Relaxed structures from a DFT study of an adlayer of SiCl on Si-terminated NbSi2(10-12)

They can include metastable forms and reference structures, such as a clean host or a free molecule. Learned potentials proposed many of the starting structures, and made any amorphous part.

A slab (Cl13Nb27Si73), relaxed in rev-vdW-DF2 with the first 45 atoms held:
113
Lattice="14.3393 0 0 -4.658 10.7008 0 0 0 25" pbc="T T F"
Si 10.837 1.617 6
Si 6.56 2.243 6.037
Si -0.275 5.184 6
Si 9.787 5.81 6.037
Si 2.952 8.751 6
Si -1.325 9.377 6.037
Si 13.782 0.504 6.487
Si 2.67 4.071 6.487
Si 5.897 7.638 6.487
Nb 8.364 0.541 6.881
Si 4.105 1.081 6.863
Nb 11.592 4.108 6.881
Si 7.332 4.648 6.863
Nb 0.479 7.674 6.881
Si 10.559 8.215 6.863
Nb 0.284 2.986 7.313
Nb 3.511 6.553 7.313
Nb 6.738 10.12 7.313
Nb 1.702 0.082 7.744
Nb 4.929 3.648 7.744
Nb 8.156 7.215 7.744
Si 9.119 3.031 7.763
Si -1.993 6.598 7.763
Si 1.234 10.165 7.763
Si 12.238 1.901 8.138
Si 1.126 5.468 8.138
Si 4.353 9.035 8.138
Si 6.803 2.023 8.588
Si 2.526 2.649 8.626
Si 10.03 5.59 8.588
Si 5.753 6.216 8.626
Si -1.082 9.157 8.588
Si 8.981 9.783 8.626
Si 9.748 0.911 9.076
Si -1.364 4.478 9.076
Si 1.863 8.045 9.076
Nb 4.331 0.947 9.47
Si 0.071 1.487 9.451
Nb 7.558 4.514 9.47
Si 3.298 5.054 9.451
Nb 10.785 8.081 9.47
Si 6.525 8.621 9.451
Nb 10.589 3.393 9.901
Nb -0.523 6.96 9.901
Nb 2.704 10.526 9.901
Nb 12.003 0.487 10.326
Si 5.08 3.425 10.32
Si 8.305 7 10.329
Si -2.773 10.56 10.349
Nb 0.889 4.053 10.404
Nb 4.118 7.638 10.396
Si 8.233 2.268 10.691
Si 11.456 5.838 10.696
Si 0.342 9.416 10.709
Si 6.023 5.993 11.131
Si 9.244 9.545 11.135
Si 2.763 2.381 11.158
Si 12.829 3.088 11.188
Si 1.699 6.679 11.24
Si 4.941 10.208 11.237
Si 5.722 1.283 11.648
Si 8.98 4.876 11.594
Si -2.189 8.406 11.626
Nb 0.299 1.36 11.996
Si 10.456 1.962 12.1
Nb 3.485 4.967 12.07
Si -0.72 5.507 12.134
Nb 6.791 8.528 12.06
Si 2.516 9.077 12.1
Nb 6.574 3.757 12.404
Nb 9.765 7.307 12.446
Nb 3.342 0.139 12.608
Si 12.319 0.265 12.915
Nb 7.963 0.965 12.908
Nb 11.186 4.526 12.916
Nb 0.049 8.097 12.892
Si 4.492 7.357 13.041
Si 1.232 3.734 13.115
Si 4.21 2.801 13.184
Si 7.213 6.274 13.345
Si -3.794 9.766 13.296
Si 12.921 2.524 13.66
Si 8.894 3.331 13.65
Si -2.272 6.819 13.658
Si 1.699 6.244 13.805
Si 5.261 10.091 13.77
Si 1.074 10.435 13.822
Si 5.153 5.196 14.077
Si 8.459 8.929 14.089
Si 1.62 1.585 14.165
Si 9.169 5.552 14.525
Si 6.41 2.294 14.569
Si -1.872 8.954 14.559
Si 4.139 1.226 14.92
Si 3.908 8.585 14.973
Si 9.692 1.389 15.125
Si 0.372 4.766 15.142
Si 1.556 8.409 15.107
Si -1.984 4.793 15.454
Si 11.787 2.52 15.725
Cl 0.699 1.158 15.97
Cl 4.431 4.975 15.995
Cl 8.041 9.053 16.108
Cl 6.845 2.909 16.5
Cl 9.017 5.716 16.584
Cl -2.041 9.129 16.603
Cl 4.769 8.037 16.775
Cl 3.837 1.489 16.94
Cl 9.038 0.661 16.968
Cl 1.266 4.287 16.955
Cl 1.089 8.004 17.083
Cl -2.127 5.843 17.263
Cl 12.257 1.741 17.599

A slab (Cl13Nb27Si73), relaxed in rev-vdW-DF2 with the first 45 atoms held:
113
Lattice="14.3393 0 0 -4.658 10.7008 0 0 0 25" pbc="T T F"
Si 10.837 1.617 6
Si 6.56 2.243 6.037
Si -0.275 5.184 6
Si 9.787 5.81 6.037
Si 2.952 8.751 6
Si -1.325 9.377 6.037
Si 13.782 0.504 6.487
Si 2.67 4.071 6.487
Si 5.897 7.638 6.487
Nb 8.364 0.541 6.881
Si 4.105 1.081 6.863
Nb 11.592 4.108 6.881
Si 7.332 4.648 6.863
Nb 0.479 7.674 6.881
Si 10.559 8.215 6.863
Nb 0.284 2.986 7.313
Nb 3.511 6.553 7.313
Nb 6.738 10.12 7.313
Nb 1.702 0.082 7.744
Nb 4.929 3.648 7.744
Nb 8.156 7.215 7.744
Si 9.119 3.031 7.763
Si -1.993 6.598 7.763
Si 1.234 10.165 7.763
Si 12.238 1.901 8.138
Si 1.126 5.468 8.138
Si 4.353 9.035 8.138
Si 6.803 2.023 8.588
Si 2.526 2.649 8.626
Si 10.03 5.59 8.588
Si 5.753 6.216 8.626
Si -1.082 9.157 8.588
Si 8.981 9.783 8.626
Si 9.748 0.911 9.076
Si -1.364 4.478 9.076
Si 1.863 8.045 9.076
Nb 4.331 0.947 9.47
Si 0.071 1.487 9.451
Nb 7.558 4.514 9.47
Si 3.298 5.054 9.451
Nb 10.785 8.081 9.47
Si 6.525 8.621 9.451
Nb 10.589 3.393 9.901
Nb -0.523 6.96 9.901
Nb 2.704 10.526 9.901
Si 5.112 3.426 10.349
Nb 0.891 4.054 10.326
Si 8.307 6.992 10.32
Si -2.807 10.566 10.33
Nb 12.003 0.505 10.397
Nb 4.117 7.62 10.403
Si 8.227 2.283 10.708
Si 11.461 5.835 10.691
Si 0.344 9.404 10.696
Si 2.789 2.411 11.134
Si 9.25 9.56 11.131
Si 12.826 3.074 11.237
Si 5.99 5.948 11.158
Si 1.718 6.656 11.186
Si 4.926 10.246 11.24
Si 5.696 1.271 11.625
Si 8.949 4.849 11.648
Si -2.132 8.443 11.593
Nb 3.526 4.928 11.997
Nb 0.337 1.395 12.06
Si 10.402 1.944 12.101
Si -0.656 5.53 12.1
Nb 6.711 8.535 12.071
Si 2.507 9.074 12.133
Nb 3.311 0.174 12.447
Nb 9.8 7.324 12.404
Nb 6.569 3.706 12.607
Nb 7.934 0.963 12.891
Si 1.207 3.831 12.915
Nb 11.19 4.532 12.909
Nb 0.073 8.094 12.914
Si 12.377 0.223 13.042
Si 4.457 7.301 13.114
Si 7.439 6.369 13.183
Si 4.09 2.633 13.294
Si -3.9 9.842 13.345
Si 1.806 6.09 13.656
Si -2.218 6.898 13.65
Si 0.958 10.384 13.658
Si -1.193 2.957 13.77
Si 8.957 3.301 13.823
Si 4.925 9.811 13.806
Si 2.002 1.795 14.089
Si 8.379 8.763 14.077
Si 4.849 5.154 14.165
Si -1.944 9.118 14.524
Si 6.012 1.82 14.558
Si 9.638 5.859 14.569
Si 7.362 4.796 14.919
Si 11.793 1.451 14.974
Si 9.441 1.273 15.107
Si -1.419 4.955 15.124
Si 3.599 8.332 15.143
Si 1.243 8.361 15.454
Si 0.676 6.087 15.723
Cl 3.924 4.723 15.969
Cl 7.657 8.544 15.995
Cl 1.586 1.922 16.108
Cl 10.069 6.474 16.499
Cl 5.845 1.993 16.602
Cl -2.099 9.283 16.583
Cl 12.654 0.904 16.776
Cl 7.062 5.057 16.94
Cl 12.267 4.229 16.968
Cl 4.494 7.853 16.955
Cl 8.975 0.864 17.082
Cl 1.098 9.409 17.262
Cl 1.146 5.309 17.598

A slab (Cl16Nb27Si76), relaxed in rev-vdW-DF2 with the first 45 atoms held:
119
Lattice="14.3393 0 0 -4.658 10.7008 0 0 0 25" pbc="T T F"
Si 10.837 1.617 6
Si 6.56 2.243 6.037
Si -0.275 5.184 6
Si 9.787 5.81 6.037
Si 2.952 8.751 6
Si -1.325 9.377 6.037
Si 13.782 0.504 6.487
Si 2.67 4.071 6.487
Si 5.897 7.638 6.487
Nb 8.364 0.541 6.881
Si 4.105 1.081 6.863
Nb 11.592 4.108 6.881
Si 7.332 4.648 6.863
Nb 0.479 7.674 6.881
Si 10.559 8.215 6.863
Nb 0.284 2.986 7.313
Nb 3.511 6.553 7.313
Nb 6.738 10.12 7.313
Nb 1.702 0.082 7.744
Nb 4.929 3.648 7.744
Nb 8.156 7.215 7.744
Si 9.119 3.031 7.763
Si -1.993 6.598 7.763
Si 1.234 10.165 7.763
Si 12.238 1.901 8.138
Si 1.126 5.468 8.138
Si 4.353 9.035 8.138
Si 6.803 2.023 8.588
Si 2.526 2.649 8.626
Si 10.03 5.59 8.588
Si 5.753 6.216 8.626
Si -1.082 9.157 8.588
Si 8.981 9.783 8.626
Si 9.748 0.911 9.076
Si -1.364 4.478 9.076
Si 1.863 8.045 9.076
Nb 4.331 0.947 9.47
Si 0.071 1.487 9.451
Nb 7.558 4.514 9.47
Si 3.298 5.054 9.451
Nb 10.785 8.081 9.47
Si 6.525 8.621 9.451
Nb 10.589 3.393 9.901
Nb -0.523 6.96 9.901
Nb 2.704 10.526 9.901
Nb 12.006 0.506 10.332
Si 5.122 3.446 10.335
Si 8.323 6.992 10.313
Si -2.784 10.564 10.333
Nb 0.893 4.053 10.413
Nb 4.119 7.636 10.411
Si 8.223 2.291 10.743
Si 11.461 5.838 10.704
Si 0.338 9.417 10.726
Si 2.76 2.399 11.137
Si 1.704 6.637 11.15
Si 9.25 9.567 11.106
Si 12.826 3.091 11.187
Si 6.001 5.986 11.15
Si 4.932 10.211 11.183
Si 5.726 1.28 11.649
Si 8.962 4.844 11.632
Si -2.111 8.418 11.606
Nb 0.283 1.38 12.003
Nb 3.53 4.948 11.989
Nb 6.78 8.581 12.064
Si 2.535 9.023 12.12
Si 10.392 1.919 12.19
Si -0.733 5.483 12.164
Nb 9.844 7.342 12.381
Nb 3.295 0.177 12.559
Nb 6.59 3.783 12.569
Si 12.253 0.308 12.93
Nb 11.15 4.456 12.872
Nb 7.921 0.845 12.958
Nb 0.103 8.022 12.96
Si 4.176 2.787 13.163
Si 1.24 3.885 13.168
Si 7.488 6.424 13.154
Si 4.588 7.571 13.231
Si -3.775 9.78 13.243
Si 2.066 6.329 13.603
Si 1.001 10.337 13.626
Si 12.83 2.503 13.68
Si -2.179 6.693 13.787
Si 5.425 10.227 13.783
Si 9.028 3.209 13.938
Si 8.495 8.921 14.026
Si 1.657 1.695 14.141
Si 4.965 5.339 14.081
Si 9.558 5.851 14.491
Si -1.876 8.93 14.506
Si 6.312 2.101 14.567
Si 4.088 1.192 14.898
Si 7.358 4.874 14.915
Si 0.638 5.021 15.282
Si 3.348 8.008 15.268
Si 1.017 7.49 15.419
Si 3.105 10.346 15.392
Si -1.697 5.233 15.725
Cl 4.03 4.673 15.82
Cl 0.681 1.04 15.851
Si 12.23 2.954 15.912
Si 9.957 2.498 16.034
Cl 8.072 9.133 16.037
Si 9.863 0.153 16.137
Cl 9.936 6.548 16.403
Cl 6.689 2.702 16.544
Cl -1.97 9.107 16.565
Cl 6.907 5.77 16.734
Cl 3.644 1.549 16.886
Cl 1.284 4.109 17.035
Cl 1.709 10.416 16.984
Cl 4.262 7.581 17.079
Cl 0.841 7.475 17.503
Cl -1.79 5.772 17.744
Cl 12.881 2.231 17.768
Cl 9.474 3.302 17.898
Cl 5.807 10.343 18.059

A slab (Cl16Nb27Si76), relaxed in rev-vdW-DF2 with the first 45 atoms held:
119
Lattice="14.3393 0 0 -4.658 10.7008 0 0 0 25" pbc="T T F"
Si 10.837 1.617 6
Si 6.56 2.243 6.037
Si -0.275 5.184 6
Si 9.787 5.81 6.037
Si 2.952 8.751 6
Si -1.325 9.377 6.037
Si 13.782 0.504 6.487
Si 2.67 4.071 6.487
Si 5.897 7.638 6.487
Nb 8.364 0.541 6.881
Si 4.105 1.081 6.863
Nb 11.592 4.108 6.881
Si 7.332 4.648 6.863
Nb 0.479 7.674 6.881
Si 10.559 8.215 6.863
Nb 0.284 2.986 7.313
Nb 3.511 6.553 7.313
Nb 6.738 10.12 7.313
Nb 1.702 0.082 7.744
Nb 4.929 3.648 7.744
Nb 8.156 7.215 7.744
Si 9.119 3.031 7.763
Si -1.993 6.598 7.763
Si 1.234 10.165 7.763
Si 12.238 1.901 8.138
Si 1.126 5.468 8.138
Si 4.353 9.035 8.138
Si 6.803 2.023 8.588
Si 2.526 2.649 8.626
Si 10.03 5.59 8.588
Si 5.753 6.216 8.626
Si -1.082 9.157 8.588
Si 8.981 9.783 8.626
Si 9.748 0.911 9.076
Si -1.364 4.478 9.076
Si 1.863 8.045 9.076
Nb 4.331 0.947 9.47
Si 0.071 1.487 9.451
Nb 7.558 4.514 9.47
Si 3.298 5.054 9.451
Nb 10.785 8.081 9.47
Si 6.525 8.621 9.451
Nb 10.589 3.393 9.901
Nb -0.523 6.96 9.901
Nb 2.704 10.526 9.901
Si 5.1 3.435 10.306
Si 8.313 7.001 10.334
Si -2.773 10.566 10.333
Nb 11.993 0.507 10.359
Nb 0.889 4.058 10.381
Nb 4.127 7.633 10.381
Si 8.215 2.278 10.724
Si 11.44 5.829 10.75
Si 0.344 9.4 10.689
Si 2.783 2.382 11.099
Si 12.813 3.032 11.148
Si 6.032 6.017 11.136
Si 9.201 9.529 11.125
Si 1.707 6.652 11.209
Si 4.94 10.23 11.257
Si -2.19 8.452 11.64
Si 5.699 1.306 11.658
Si 8.977 4.867 11.699
Nb 0.323 1.366 11.971
Nb 3.516 4.951 12.001
Si 10.391 1.933 12.093
Si -0.724 5.494 12.114
Nb 6.787 8.579 12.134
Si 2.544 9.022 12.074
Nb 6.557 3.791 12.437
Nb 9.804 7.317 12.428
Nb 3.32 0.213 12.605
Nb 0.026 8.01 12.856
Si 12.411 0.377 13.01
Nb 7.898 0.898 12.998
Nb 11.202 4.407 13.01
Si 4.506 7.375 13.029
Si 1.537 3.622 13.119
Si 4.225 2.787 13.166
Si -3.831 9.857 13.198
Si 7.372 6.241 13.308
Si -0.903 3.118 13.515
Si 1.004 10.22 13.548
Si 8.823 3.36 13.729
Si 1.723 6.06 13.694
Si -2.259 6.889 13.728
Si 5.13 9.867 13.776
Si 5.11 5.295 14.014
Si 1.64 1.516 14.171
Si 7.815 8.648 14.503
Si -1.656 9.161 14.563
Si 11.679 2.09 14.682
Si 6.351 2.762 14.735
Si 4.216 1.274 14.939
Si 10.375 8.191 14.878
Si 9.571 1.201 15.033
Si 1.465 8.03 15.048
Si 3.744 8.474 15.035
Si 0.36 4.593 15.105
Si 6.594 0.512 15.348
Si 9.764 4.882 15.364
Si -1.894 5.341 15.392
Si 8.135 6.575 15.579
Cl 0.757 0.954 15.948
Cl 4.233 5.129 15.885
Cl 7.497 9.936 16.161
Cl 12.43 2.454 16.643
Cl -1.205 9.458 16.568
Cl 6.759 3.399 16.664
Cl 3.673 1.933 16.828
Cl 1.162 4.073 16.936
Cl 4.509 8.148 16.922
Cl 1.133 7.366 16.982
Cl 10.239 8.321 16.966
Cl 9.446 0.862 17.066
Cl 9.766 4.091 17.29
Cl 1.824 10.695 17.335
Cl -1.899 5.856 17.402
Cl 7.293 6.502 17.478

A slab (Cl16Nb27Si76), relaxed in rev-vdW-DF2 with the first 45 atoms held:
119
Lattice="14.3393 0 0 -4.658 10.7008 0 0 0 25" pbc="T T F"
Si 10.837 1.617 6
Si 6.56 2.243 6.037
Si -0.275 5.184 6
Si 9.787 5.81 6.037
Si 2.952 8.751 6
Si -1.325 9.377 6.037
Si 13.782 0.504 6.487
Si 2.67 4.071 6.487
Si 5.897 7.638 6.487
Nb 8.364 0.541 6.881
Si 4.105 1.081 6.863
Nb 11.592 4.108 6.881
Si 7.332 4.648 6.863
Nb 0.479 7.674 6.881
Si 10.559 8.215 6.863
Nb 0.284 2.986 7.313
Nb 3.511 6.553 7.313
Nb 6.738 10.12 7.313
Nb 1.702 0.082 7.744
Nb 4.929 3.648 7.744
Nb 8.156 7.215 7.744
Si 9.119 3.031 7.763
Si -1.993 6.598 7.763
Si 1.234 10.165 7.763
Si 12.238 1.901 8.138
Si 1.126 5.468 8.138
Si 4.353 9.035 8.138
Si 6.803 2.023 8.588
Si 2.526 2.649 8.626
Si 10.03 5.59 8.588
Si 5.753 6.216 8.626
Si -1.082 9.157 8.588
Si 8.981 9.783 8.626
Si 9.748 0.911 9.076
Si -1.364 4.478 9.076
Si 1.863 8.045 9.076
Nb 4.331 0.947 9.47
Si 0.071 1.487 9.451
Nb 7.558 4.514 9.47
Si 3.298 5.054 9.451
Nb 10.785 8.081 9.47
Si 6.525 8.621 9.451
Nb 10.589 3.393 9.901
Nb -0.523 6.96 9.901
Nb 2.704 10.526 9.901
Nb 11.996 0.504 10.345
Si 5.094 3.435 10.306
Si 8.312 6.998 10.331
Si -2.767 10.56 10.332
Nb 0.887 4.062 10.366
Nb 4.122 7.643 10.39
Si 8.213 2.275 10.724
Si 11.443 5.831 10.743
Si 0.341 9.407 10.693
Si 2.773 2.381 11.094
Si 6.028 6.022 11.129
Si 9.205 9.53 11.126
Si 12.821 3.039 11.163
Si 1.703 6.676 11.194
Si 4.954 10.222 11.251
Si -2.193 8.443 11.634
Si 5.726 1.283 11.672
Si 8.988 4.861 11.693
Nb 0.332 1.361 11.982
Nb 3.492 4.982 12.003
Si 10.402 1.919 12.112
Si -0.714 5.484 12.111
Nb 6.8 8.562 12.128
Si 2.491 9.048 12.102
Nb 6.55 3.798 12.412
Nb 9.806 7.317 12.422
Nb 3.325 0.193 12.589
Nb 0.022 8.016 12.843
Si 12.391 0.37 12.994
Nb 7.898 0.904 13.045
Nb 11.218 4.398 12.996
Si 4.531 7.397 13.043
Si 4.199 2.831 13.12
Si 1.5 3.606 13.068
Si -3.816 9.852 13.198
Si 7.376 6.21 13.302
Si -0.924 3.034 13.562
Si 8.822 3.369 13.704
Si 1.605 5.989 13.65
Si -2.261 6.866 13.72
Si 0.947 10.279 13.715
Si 5.204 9.816 13.784
Si 5.121 5.267 14.018
Si 1.678 1.533 14.189
Si 7.844 8.609 14.497
Si 6.344 2.492 14.607
Si -1.662 9.118 14.566
Si 11.708 2.073 14.777
Si 4.196 1.331 14.909
Si 10.375 8.176 14.872
Si 9.604 1.153 15.019
Si 1.462 7.953 15.017
Si 0.311 4.51 15.123
Si 3.805 8.432 15.187
Si 9.781 4.85 15.362
Si -1.915 5.339 15.409
Si 2.54 10.478 15.367
Si 8.14 6.533 15.564
Cl 0.772 0.943 15.95
Cl 4.283 5.071 15.897
Cl 7.53 9.898 16.159
Cl 6.809 3.168 16.507
Cl -1.222 9.433 16.561
Cl 12.424 2.4 16.747
Cl 3.707 1.879 16.844
Cl 1.188 4.064 16.939
Cl 1.103 7.358 16.965
Cl 10.234 8.278 16.965
Cl 9.465 0.769 17.061
Cl 4.48 8.037 17.09
Cl 9.74 4.029 17.276
Cl 1.781 10.686 17.274
Cl -1.916 5.828 17.428
Cl 7.264 6.366 17.437

A slab (Cl16Nb27Si76), relaxed in rev-vdW-DF2 with the first 45 atoms held:
119
Lattice="14.3393 0 0 -4.658 10.7008 0 0 0 25" pbc="T T F"
Si 10.837 1.617 6
Si 6.56 2.243 6.037
Si -0.275 5.184 6
Si 9.787 5.81 6.037
Si 2.952 8.751 6
Si -1.325 9.377 6.037
Si 13.782 0.504 6.487
Si 2.67 4.071 6.487
Si 5.897 7.638 6.487
Nb 8.364 0.541 6.881
Si 4.105 1.081 6.863
Nb 11.592 4.108 6.881
Si 7.332 4.648 6.863
Nb 0.479 7.674 6.881
Si 10.559 8.215 6.863
Nb 0.284 2.986 7.313
Nb 3.511 6.553 7.313
Nb 6.738 10.12 7.313
Nb 1.702 0.082 7.744
Nb 4.929 3.648 7.744
Nb 8.156 7.215 7.744
Si 9.119 3.031 7.763
Si -1.993 6.598 7.763
Si 1.234 10.165 7.763
Si 12.238 1.901 8.138
Si 1.126 5.468 8.138
Si 4.353 9.035 8.138
Si 6.803 2.023 8.588
Si 2.526 2.649 8.626
Si 10.03 5.59 8.588
Si 5.753 6.216 8.626
Si -1.082 9.157 8.588
Si 8.981 9.783 8.626
Si 9.748 0.911 9.076
Si -1.364 4.478 9.076
Si 1.863 8.045 9.076
Nb 4.331 0.947 9.47
Si 0.071 1.487 9.451
Nb 7.558 4.514 9.47
Si 3.298 5.054 9.451
Nb 10.785 8.081 9.47
Si 6.525 8.621 9.451
Nb 10.589 3.393 9.901
Nb -0.523 6.96 9.901
Nb 2.704 10.526 9.901
Si 5.08 3.42 10.305
Si 8.31 7.012 10.336
Si -2.768 10.568 10.334
Nb 11.997 0.5 10.355
Nb 0.887 4.061 10.4
Nb 4.122 7.637 10.386
Si 8.211 2.283 10.7
Si 0.344 9.419 10.712
Si 11.441 5.823 10.753
Si 2.778 2.394 11.102
Si 12.809 2.963 11.068
Si 6.025 6.024 11.137
Si 9.21 9.536 11.131
Si 1.71 6.646 11.209
Si 4.945 10.215 11.222
Si 5.713 1.306 11.637
Si -2.182 8.454 11.641
Si 8.984 4.875 11.674
Nb 0.35 1.395 11.985
Si 10.36 1.919 12.05
Nb 3.521 4.933 12.021
Si -0.727 5.563 12.113
Nb 6.788 8.585 12.149
Si 2.504 9.08 12.121
Nb 6.551 3.788 12.398
Nb 9.812 7.321 12.43
Nb 3.347 0.216 12.537
Nb 7.917 0.931 12.906
Nb 0.05 8.046 12.869
Si 12.417 0.378 13.003
Nb 11.207 4.395 13.012
Si 4.476 7.364 13.043
Si 1.584 3.562 13.243
Si -3.843 9.915 13.193
Si 4.259 2.706 13.26
Si -0.831 3.312 13.342
Si 7.394 6.234 13.301
Si 8.791 3.369 13.678
Si 1.834 6.156 13.69
Si -2.254 6.897 13.721
Si 5.058 9.872 13.738
Si 1.025 10.384 13.812
Si 5.175 5.287 13.987
Si 2.141 1.551 14.446
Si -1.706 9.228 14.448
Si 11.579 2.091 14.516
Si 7.81 8.624 14.525
Si 6.397 2.424 14.566
Si 10.384 8.233 14.864
Si 9.464 1.246 15.006
Si 1.459 8.161 15.038
Si 0.491 4.764 15.093
Si 3.751 8.49 15.083
Si 9.786 4.865 15.299
Si -1.802 5.336 15.337
Si 8.16 6.533 15.569
Si 3.938 2.239 15.837
Cl 0.826 0.885 15.941
Cl 4.364 5.114 15.905
Si 5.07 0.214 16.024
Cl 7.455 9.905 16.175
Cl 12.523 2.434 16.39
Cl 6.879 3.108 16.479
Cl -1.266 9.559 16.63
Cl 1.156 4.114 16.932
Cl 9.237 0.742 16.988
Cl 1.08 7.435 16.957
Cl 4.498 8.085 16.961
Cl 10.277 8.307 16.966
Cl 9.808 3.973 17.184
Cl -1.912 5.793 17.36
Cl 7.287 6.33 17.443
Cl 6.173 0.033 17.749
Cl 3.818 2.656 17.896

A slab (Cl17Nb27Si77), relaxed in rev-vdW-DF2 with the first 45 atoms held:
121
Lattice="14.3393 0 0 -4.658 10.7008 0 0 0 25" pbc="T T F"
Si 10.837 1.617 6
Si 6.56 2.243 6.037
Si -0.275 5.184 6
Si 9.787 5.81 6.037
Si 2.952 8.751 6
Si -1.325 9.377 6.037
Si 13.782 0.504 6.487
Si 2.67 4.071 6.487
Si 5.897 7.638 6.487
Nb 8.364 0.541 6.881
Si 4.105 1.081 6.863
Nb 11.592 4.108 6.881
Si 7.332 4.648 6.863
Nb 0.479 7.674 6.881
Si 10.559 8.215 6.863
Nb 0.284 2.986 7.313
Nb 3.511 6.553 7.313
Nb 6.738 10.12 7.313
Nb 1.702 0.082 7.744
Nb 4.929 3.648 7.744
Nb 8.156 7.215 7.744
Si 9.119 3.031 7.763
Si -1.993 6.598 7.763
Si 1.234 10.165 7.763
Si 12.238 1.901 8.138
Si 1.126 5.468 8.138
Si 4.353 9.035 8.138
Si 6.803 2.023 8.588
Si 2.526 2.649 8.626
Si 10.03 5.59 8.588
Si 5.753 6.216 8.626
Si -1.082 9.157 8.588
Si 8.981 9.783 8.626
Si 9.748 0.911 9.076
Si -1.364 4.478 9.076
Si 1.863 8.045 9.076
Nb 4.331 0.947 9.47
Si 0.071 1.487 9.451
Nb 7.558 4.514 9.47
Si 3.298 5.054 9.451
Nb 10.785 8.081 9.47
Si 6.525 8.621 9.451
Nb 10.589 3.393 9.901
Nb -0.523 6.96 9.901
Nb 2.704 10.526 9.901
Nb 11.995 0.488 10.314
Si 5.075 3.445 10.307
Si 8.311 6.993 10.331
Nb 4.112 7.626 10.317
Si -2.78 10.574 10.337
Nb 0.893 4.056 10.403
Si 8.235 2.272 10.71
Si 11.453 5.846 10.739
Si 0.325 9.409 10.714
Si 2.778 2.406 11.148
Si 6.002 6.026 11.139
Si 9.225 9.536 11.123
Si 4.941 10.101 11.106
Si 12.826 3.102 11.206
Si 1.689 6.643 11.234
Si 5.729 1.318 11.618
Si 9.03 4.828 11.661
Si -2.161 8.441 11.655
Nb 0.257 1.36 12.036
Nb 3.525 4.985 12.072
Si -0.696 5.462 12.095
Nb 6.805 8.514 12.125
Si 2.486 9.084 12.087
Si 10.446 1.972 12.22
Nb 6.58 3.795 12.37
Nb 9.804 7.342 12.445
Nb 3.331 0.202 12.566
Si 12.336 0.29 12.882
Si 4.149 7.488 12.89
Nb 0.076 8.024 12.91
Nb 7.933 0.876 12.95
Nb 11.224 4.475 12.991
Si 1.26 3.776 13.072
Si 4.215 2.816 13.18
Si 7.542 6.087 13.215
Si -3.726 9.862 13.203
Si 5.448 10.442 13.505
Si 12.924 2.553 13.731
Si 8.858 3.293 13.688
Si -2.21 6.807 13.653
Si 1.008 10.465 13.664
Si 5.232 5.258 13.992
Si 1.715 1.647 14.118
Si 2.131 6.35 14.111
Si 5.878 7.611 14.449
Si 8.154 8.584 14.36
Si 6.563 2.401 14.552
Si -1.538 9.146 14.593
Si 4.302 1.294 14.942
Si 10.598 8.191 14.91
Si 0.43 4.906 14.976
Si 1.476 8.536 14.993
Si 3.253 10.177 15.239
Si 9.747 4.831 15.325
Si -1.884 4.878 15.459
Si 8.194 6.534 15.528
Cl 7.951 10.102 15.818
Cl 0.991 1.13 15.987
Cl 10.463 1.639 16.013
Cl 4.589 4.835 16.029
Si 12.352 2.606 16.078
Si 4.651 8.527 16.215
Cl 7.026 3.113 16.448
Si 3.171 6.68 16.501
Cl -1.241 9.501 16.628
Cl 1.272 4.235 16.793
Cl 3.961 1.817 16.915
Cl 10.226 8.229 16.973
Cl 7.277 0.15 17.147
Cl 1.219 7.853 17.082
Cl -1.748 6.097 17.175
Cl 9.853 4.322 17.375
Cl 7.225 6.386 17.373
Cl 12.991 2.106 17.99
Cl 5.504 9.169 17.978
Cl 3.362 6.096 18.515
